Relaxed structures from a DFT study of the aqueous equilibrium [Cu(H2O)6]²⁺ + H2P2O7²⁻ ⇌ [Cu(H2P2O7)(H2O)5] + H2O; ligand, in any protonation state: pyrophosphate

They can include metastable forms and fragments. Learned potentials proposed many of the starting structures.

A dissolved species (1 Cu, 12 H, 12 O and 2 P atoms, doublet), relaxed in B3LYP-D4 in a continuum of water:
27
pbc="F F F"
Cu 1.002 -0.495 -0.434
O -3.39 -0.431 -0.94
P -2.07 -0.618 -0.066
O -0.881 -0.124 -0.872
O -1.941 -1.992 0.501
O -2.382 0.428 1.099
P -1.938 1.993 1.312
O -2.874 2.559 2.31
O -0.457 2.009 1.57
O -2.246 2.669 -0.108
O 0.797 -0.396 1.981
O 1.287 1.515 -0.379
O 0.584 -2.487 -0.333
O 2.95 -0.89 0.006
O 1.584 -0.626 -2.679
H -3.463 -1.043 -1.693
H -1.583 2.477 -0.794
H 0.178 -1.069 2.302
H 0.3 0.453 2.032
H 2.175 1.758 -0.071
H 0.654 1.841 0.323
H 1.158 -2.945 0.303
H -0.338 -2.538 0.036
H 3.108 -0.721 0.95
H 3.582 -0.327 -0.471
H 2.323 -1.23 -2.852
H 1.878 0.229 -3.032

A dissolved species (1 Cu, 10 H, 11 O and 2 P atoms, doublet), relaxed in B3LYP-D4 in a continuum of water:
24
pbc="F F F"
Cu 0.913 0.802 0.924
O 1.433 -0.361 -0.565
P 0.84 -1.735 -0.836
O 0.481 -2.506 0.39
O 1.803 -2.538 -1.814
O -0.393 -1.57 -1.837
P -1.501 -0.373 -2.003
O -2.406 -0.432 -0.815
O -0.796 0.903 -2.327
O -2.236 -0.854 -3.333
O 0.538 2.202 -0.448
O 1.396 -0.68 2.197
O -1.268 0.504 1.435
O 1.204 2.205 2.358
H 1.067 -1.501 1.743
H 2.58 -2.925 -1.373
H 0.016 1.76 -1.187
H -2.822 -1.621 -3.216
H -0.02 2.926 -0.118
H 0.915 -0.625 3.04
H -1.748 0.168 0.632
H -1.687 1.353 1.642
H 0.662 3.005 2.249
H 1.03 1.892 3.262

A dissolved species (1 Cu, 8 H, 10 O and 2 P atoms, doublet), relaxed in B3LYP-D4 in a continuum of water:
21
pbc="F F F"
Cu 0.112 -0.051 1.199
O -1.671 -0.499 0.548
P -2.099 -0.454 -0.914
O -1.291 -1.561 -1.717
O -3.54 -0.556 -1.216
O -1.546 0.953 -1.515
P -0.175 1.766 -1.225
O 0.083 1.67 0.272
O -0.573 3.253 -1.597
O 0.903 1.305 -2.133
O 0.044 -1.662 2.391
O 1.175 -1.139 -0.666
O 1.761 0.546 2.174
H -0.34 -1.616 -1.433
H -1.267 3.65 -1.041
H 0.897 -2.091 2.574
H -0.536 -2.356 2.034
H 1.907 -1.761 -0.535
H 1.496 -0.445 -1.278
H 2.392 -0.155 2.412
H 2.269 1.202 1.666

A dissolved species (1 Cu, 12 H, 12 O and 2 P atoms, doublet), relaxed in B3LYP-D4 in a continuum of water:
27
pbc="F F F"
Cu 0.171 -0.47 -1.111
O -1.072 0.091 0.314
P -1.31 1.535 0.716
O -1.315 2.549 -0.371
O -2.691 1.632 1.501
O -0.206 1.922 1.818
P 0.701 0.972 2.799
O -0.342 -0.136 3.308
O 1.094 1.809 3.955
O 1.758 0.321 1.948
O 1.187 -1.626 0.222
O -1.323 -2.146 -1.723
O 1.81 1.217 -0.643
O -0.62 0.88 -2.421
O 1.406 -1.136 -2.589
H 1.968 1.031 0.31
H -2.025 -2.239 -1.059
H 1.769 -2.019 -2.407
H 1.418 -1.004 0.971
H -1.408 0.532 -2.871
H -0.942 1.628 -1.854
H -0.551 -0.816 2.642
H 0.614 -2.308 0.609
H -2.772 1.04 2.27
H -0.928 -3.03 -1.788
H 0.973 -1.204 -3.457
H 2.635 0.974 -1.089

A dissolved species with 12 outer waters (1 Cu, 36 H, 24 O and 2 P atoms, doublet), relaxed in B3LYP-D4 in a continuum of water:
63
pbc="F F F"
Cu 0.444 -0.387 -1.347
O -0.827 0.139 0.046
P -0.959 1.529 0.628
O -0.919 2.669 -0.343
O -2.254 1.514 1.52
O 0.238 1.778 1.668
P 1.069 0.808 2.675
O 0.019 -0.257 3.187
O 1.443 1.694 3.825
O 2.168 0.169 1.875
O 1.375 -1.633 0.035
O -1.101 -2.087 -1.889
O 2.3 1.097 -0.782
O -0.289 1.104 -2.569
O 1.578 -0.958 -2.895
H 2.337 0.988 0.191
H -1.672 -2.301 -1.115
H 2.088 -1.773 -2.733
H 1.782 -1.014 0.701
H -1.072 0.737 -3.046
H -0.62 1.804 -1.959
H -0.141 -1.076 2.627
H 0.689 -2.098 0.581
H -2.348 2.327 2.176
H -0.587 -2.903 -2.105
H 1.075 -1.089 -3.749
H 3.072 0.577 -1.1
O -0.765 2.697 5.145
H -0.466 3.436 5.696
H 0.054 2.344 4.721
O 1.584 4.383 3.069
H 1.582 3.434 3.332
H 2.436 4.517 2.627
O -0.63 4.928 1.458
H 0.194 4.729 1.963
H -0.656 4.26 0.742
O 2.957 -3.043 -1.599
H 2.483 -2.681 -0.811
H 3.558 -3.734 -1.282
O -2.357 3.502 3.072
H -1.8 3.246 3.852
H -1.79 4.127 2.552
O 0.216 -1.144 -5.18
H 0.173 -2.034 -5.56
H -0.698 -0.95 -4.867
O -0.447 -2.477 1.808
H -1.323 -2.547 1.34
H -0.343 -3.289 2.328
O -2.074 -0.512 -3.822
H -1.903 -1.193 -3.12
H -3.025 -0.516 -4.004
O 4.479 -0.549 -1.486
H 4.065 -1.43 -1.593
H 4.862 -0.351 -2.355
O 0.504 -4.248 -2.436
H 1.403 -3.917 -2.222
H 0.54 -4.48 -3.377
O -2.685 -2.541 0.334
H -3.278 -1.778 0.572
H -3.242 -3.333 0.363
O -4.195 -0.422 1.061
H -3.548 0.299 1.231
H -4.754 -0.09 0.342

A dissolved species with 12 outer waters (1 Cu, 32 H, 22 O and 2 P atoms, doublet), relaxed in B3LYP-D4 in a continuum of water:
57
pbc="F F F"
Cu -0.813 -0.15 1.596
O -2.72 -0.344 1.07
P -3.254 -0.221 -0.341
O -2.627 -1.385 -1.229
O -4.719 -0.176 -0.546
O -2.631 1.147 -0.973
P -1.167 1.778 -0.778
O -0.773 1.603 0.684
O -1.416 3.283 -1.101
O -0.215 1.12 -1.74
O -1.004 -1.759 2.741
O -0.091 -1.271 -0.398
O 0.945 0.294 2.421
H -1.671 -1.566 -1.001
H -0.545 3.841 -1.008
H -0.19 -1.923 3.28
H -1.137 -2.587 2.189
H 0.765 -1.734 -0.228
H 0.128 -0.525 -1
H 1.261 -0.424 3.025
H 1.667 0.436 1.75
O 0.324 1.796 -4.343
H 0.048 1.534 -3.433
H -0.011 1.094 -4.921
O 2.298 2.188 -1.403
H 2.734 2.157 -2.288
H 1.425 1.756 -1.559
O 2.443 -2.121 0.13
H 2.739 -1.185 0.26
H 2.926 -2.445 -0.645
O 3.046 2.086 -4.065
H 3.501 1.272 -4.329
H 2.092 1.928 -4.272
O 0.629 3.673 1.902
H 1.455 3.329 2.272
H 0.153 2.88 1.569
O 0.817 4.48 -0.731
H 1.451 3.8 -1.06
H 0.849 4.358 0.25
O -1.264 -3.976 1.319
H -0.522 -4.022 0.698
H -2.075 -3.993 0.75
O 2.941 0.523 0.628
H 2.794 1.147 -0.134
H 3.79 0.777 1.021
O -3.524 -3.914 -0.226
H -3.342 -3.1 -0.736
H -3.592 -4.619 -0.888
O 1.411 -1.877 3.945
H 1.989 -2.542 3.48
H 1.623 -1.922 4.89
O 2.804 -3.582 2.418
H 3.752 -3.651 2.607
H 2.744 -3.082 1.566
O -5.892 2.266 -1.153
H -5.503 1.391 -0.927
H -6.843 2.157 -1.007
